Relaxed crystal structures

Zr3SnO (Cmcm), relaxed in r2SCAN:
{"group": "Cmcm", "cell": {"a": 3.552, "b": 11.428, "c": 8.974}, "sites": [["Zr", "4c", 0, 0.0434, 0.25], ["Zr", "8f", 0, 0.3706, 0.0428], ["Sn", "4c", 0, 0.7483, 0.25], ["O", "4a", 0, 0, 0]]}

Zr10Sn3Sb3 (P-62m), relaxed in r2SCAN:
{"group": "P-62m", "cell": {"a": 8.508, "c": 5.778}, "sites": [["Zr", "3f", 0.2536, 0, 0], ["Zr", "3g", 0.7503, 0, 0.5], ["Zr", "4h", "1/3", "2/3", 0.2492], ["Sn", "3f", 0.6125, 0, 0], ["Sb", "3g", 0.3897, 0, 0.5]]}

Zr2CoCuSn2 (I-42d), relaxed in r2SCAN:
{"group": "I-42d", "cell": {"a": 6.153, "c": 12.268}, "sites": [["Co", "4a", 0, 0, 0], ["Cu", "4b", 0, 0, 0.5], ["Sn", "8d", 0.2492, 0.25, 0.125], ["Zr", "8d", 0.7638, 0.25, 0.125]]}
